Relaxed structures: LaGa0.5Sc0.5O3/Y0.5Bi0.5LuO3 on BaTiO3(001)

Each layer is strained to the substrate's lattice, and an alloy is one ordered cell. In a superlattice, the layers' middles were held while the interfaces relaxed.

Bulk LaGa0.5Sc0.5O3, strained in its (001) plane, started from a⁻a⁻c⁺ tilts (LaGa0.5Sc0.5O3), relaxed in r2SCAN:
{"group": "P2_1/c", "cell": {"a": 5.649, "b": 5.649, "c": 9.705, "beta": 125.38}, "sites": [["Ga", "2a", 0, 0, 0], ["La", "4e", 0.2412, 0.5336, 0.249], ["O", "4e", 0.1635, 0.7186, 0.9552], ["O", "4e", 0.234, 0.2091, 0.9553], ["O", "4e", 0.3279, 0.5196, 0.7437], ["Sc", "2d", 0.5, 0, 0.5]]}

Bulk LaGa0.5Sc0.5O3, strained in its (001) plane, started from a⁻a⁻c⁻ tilts (LaGa0.5Sc0.5O3), relaxed in r2SCAN:
{"group": "P-1", "cell": {"a": 5.589, "b": 5.594, "c": 5.641, "alpha": 90.65, "beta": 119.6, "gamma": 119.32}, "sites": [["Ga", "1a", 0, 0, 0], ["La", "2i", 0.4965, 0.7505, 0.2376], ["O", "2i", 0.0985, 0.2994, 0.8109], ["O", "2i", 0.1003, 0.8097, 0.8033], ["O", "2i", 0.4891, 0.2431, 0.3344], ["Sc", "1g", 0, 0.5, 0.5]]}

Bulk Y0.5Bi0.5LuO3, strained in its (001) plane, started from a⁻a⁻c⁺ tilts (Y0.5Bi0.5LuO3), relaxed in r2SCAN:
{"group": "P2_1/m", "cell": {"a": 5.649, "b": 8.495, "c": 5.649, "beta": 90.0}, "sites": [["Bi", "2e", 0.0158, 0.25, 0.54], ["Lu", "2a", 0, 0, 0], ["Lu", "2d", 0.5, 0, 0.5], ["O", "2e", 0.1426, 0.75, 0.0397], ["O", "2e", 0.3698, 0.75, 0.5651], ["O", "4f", 0.1926, 0.0803, 0.3065], ["O", "4f", 0.3223, 0.07, 0.8192], ["Y", "2e", 0.4806, 0.25, 0.0504]]}

Bulk Y0.5Bi0.5LuO3, strained in its (001) plane, started from a⁻a⁻c⁻ tilts (Y0.5Bi0.5LuO3), relaxed in r2SCAN:
{"group": "Pmma", "cell": {"a": 8.671, "b": 5.649, "c": 5.649}, "sites": [["Bi", "2f", 0.25, 0.5, 0.0399], ["Lu", "2a", 0, 0, 0], ["Lu", "2d", 0, 0.5, 0.5], ["O", "2e", 0.25, 0, 0.8503], ["O", "2f", 0.25, 0.5, 0.6296], ["O", "8l", 0.0876, 0.2444, 0.2555], ["Y", "2e", 0.25, 0, 0.4629]]}

A superlattice of the two layers (6 Bi, 6 Ga, 11 La, 13 Lu, 72 O, 5 Sc and 7 Y atoms), relaxed in r2SCAN:
120
Lattice="5.649 0 0 0 5.649 0 0.0805 0 49.3676" pbc="T T T"
O 4.609 4.017 0.336
O 4.038 1.097 0.36
O 0.512 0.144 1.889
La 5.606 2.589 1.981
O 2.344 2.935 2.008
La 2.868 5.462 1.988
O 4.019 1.232 3.595
O 4.411 4 3.592
Ga 2.836 2.821 3.95
Sc 0.02 5.634 3.937
O 1.272 1.632 4.305
O 1.659 4.403 4.306
La 2.804 0.187 5.926
O 3.322 2.712 5.88
La 0.066 3.009 5.942
O 5.198 5.536 5.975
O 1.205 1.59 7.558
O 1.602 4.468 7.559
Ga 0.029 0 7.912
Sc 2.854 2.825 7.912
O 4.105 1.181 8.266
O 4.503 4.059 8.267
O 0.512 0.111 9.841
La 5.641 2.635 9.883
O 2.386 2.935 9.94
La 2.905 5.459 9.898
O 4.044 1.235 11.514
O 4.442 4.005 11.515
Sc 0.044 0 11.869
Ga 2.868 2.825 11.869
O 1.295 1.644 12.222
O 1.693 4.414 12.223
La 2.831 0.19 13.839
O 3.351 2.714 13.797
La 0.096 3.014 13.855
O 5.225 5.538 13.897
O 1.23 1.584 15.479
O 1.628 4.46 15.472
Sc 2.883 2.82 15.829
Ga 0.052 5.636 15.828
O 4.126 1.169 16.173
O 4.532 4.047 16.164
O 0.531 0.094 17.764
La 5.675 2.609 17.761
La 2.919 5.447 17.824
O 2.415 2.944 17.87
O 4.075 1.216 19.396
O 4.525 3.957 19.394
Sc 0.039 0.003 19.802
Ga 2.938 2.83 19.807
O 1.355 1.618 20.147
O 1.803 4.475 20.184
Y 2.803 0.308 21.678
O 3.481 2.54 21.726
La 0.158 3.073 21.676
O 4.992 5.45 21.792
O 1.226 1.681 23.187
O 1.832 4.568 23.152
Lu 0.128 0.024 23.908
Lu 2.882 2.828 23.852
O 3.917 1.012 24.467
O 4.706 3.865 24.453
O 0.907 0.23 26.019
Bi 5.643 2.622 25.974
O 2.168 3.224 25.988
Y 3.037 5.389 26.019
O 4.614 3.963 27.386
O 3.909 1.04 27.55
Lu 0.084 0.014 28.129
Lu 2.904 2.843 28.121
O 1.892 4.633 28.736
O 1.173 1.744 28.811
O 3.641 2.468 30.249
Y 2.797 0.294 30.254
Bi 0.176 3.056 30.26
O 4.924 5.428 30.25
O 1.169 1.731 31.696
O 1.901 4.628 31.784
Lu 0.081 0 32.378
Lu 2.905 2.825 32.378
O 3.909 1.021 32.972
O 4.642 3.918 33.06
O 0.886 0.225 34.502
Bi 5.64 2.599 34.502
O 2.17 3.192 34.502
Y 3.015 5.365 34.502
O 4.642 3.918 35.944
O 3.909 1.021 36.031
Lu 0.081 0 36.625
Lu 2.905 2.825 36.625
O 1.901 4.628 37.22
O 1.169 1.731 37.307
Y 2.795 0.284 38.749
O 3.64 2.457 38.749
Bi 0.17 3.05 38.749
O 4.924 5.424 38.749
O 1.173 1.727 40.186
O 1.903 4.631 40.279
Lu 0.092 0.002 40.892
Lu 2.894 2.828 40.887
O 3.933 1.045 41.496
O 4.624 3.937 41.577
O 0.907 0.241 43.023
Bi 5.6 2.598 43.023
O 2.153 3.203 43.002
Y 3.039 5.367 43.018
O 3.952 1.054 44.517
O 4.617 3.943 44.463
Lu 2.862 2.816 45.11
Lu 0.105 0.003 45.154
O 1.928 4.642 45.763
O 1.18 1.718 45.895
O 3.603 2.46 47.198
Y 2.784 0.281 47.303
O 4.969 5.445 47.301
Bi 0.117 3.04 47.368
O 1.127 1.634 48.844
O 1.742 4.655 48.862
Ga 5.672 5.648 49.232
Lu 2.929 2.86 49.258
